Relaxed point defects in NbTaC2 (R-3m)

Each is one defect in a periodic cell, named by the atoms that it adds and removes. Nearby atoms may have rearranged, and its site needn't be the most stable one. Unless it was free, the lattice is the bulk crystal's, which may come from another functional.

One C vacancy (C29Nb15Ta15), relaxed in r2SCAN:
59
Lattice="-4.743 -8.215 0 4.743 -6.3895 -5.167 7.9049 0.9128 5.167" pbc="T T T"
Nb 3.177 -9.111 -5.16
Nb 4.754 -6.394 -5.114
C 3.173 -10.961 -3.854
C 3.162 -5.476 -3.855
C 1.577 -13.693 -3.843
C 0.003 -10.958 -3.844
C 1.588 -8.219 -3.846
C 4.744 -8.215 -3.849
Ta 3.12 -12.795 -2.566
Ta -1.581 -10.038 -2.581
Ta 1.596 -10.049 -2.565
Ta 4.751 -10.007 -2.58
Ta 3.106 -7.325 -2.622
Ta 6.369 -7.333 -2.634
Ta 1.605 -4.579 -2.579
Ta 4.744 -4.514 -2.632
C 1.569 -11.868 -1.31
C 4.741 -11.867 -1.33
C 0 -9.128 -1.3
C 3.173 -9.125 -1.323
C 6.333 -9.127 -1.309
C 1.582 -6.385 -1.323
C 7.905 -6.397 -1.312
C 3.155 -3.651 -1.324
Nb 6.319 -10.955 0.002
Nb 3.149 -10.944 -0.016
Nb 4.74 -8.264 0.035
Nb -1.6 -8.194 0.01
Nb 1.634 -8.189 -0.022
Nb 7.873 -8.194 -0.004
Nb -3.163 -5.5 0.005
Nb 0.023 -5.486 -0.003
Nb 6.377 -5.454 0.03
Nb 9.49 -5.477 -0.002
Nb 3.117 -5.446 0.039
Nb 1.578 -2.752 0.002
Nb 4.732 -2.791 -0.005
C 4.738 -10.032 1.305
C 0.002 -7.303 1.312
C 3.164 -7.304 1.309
C 6.327 -7.305 1.317
C 1.585 -4.57 1.315
C 4.743 -4.561 1.313
C 7.897 -4.56 1.305
C 3.162 -1.823 1.315
C 6.314 -1.819 1.312
Ta 4.736 -6.384 2.519
Ta 3.167 -9.114 2.583
Ta 1.591 -6.402 2.576
Ta 7.9 -6.388 2.585
Ta 6.316 -3.666 2.579
Ta 3.163 -3.649 2.587
Ta 4.731 -0.904 2.583
C 7.902 -2.738 3.844
C 4.737 -8.205 3.85
C 3.169 -5.488 3.855
C 6.318 -5.479 3.852
C 4.746 -2.739 3.861
C 6.328 0.003 3.852
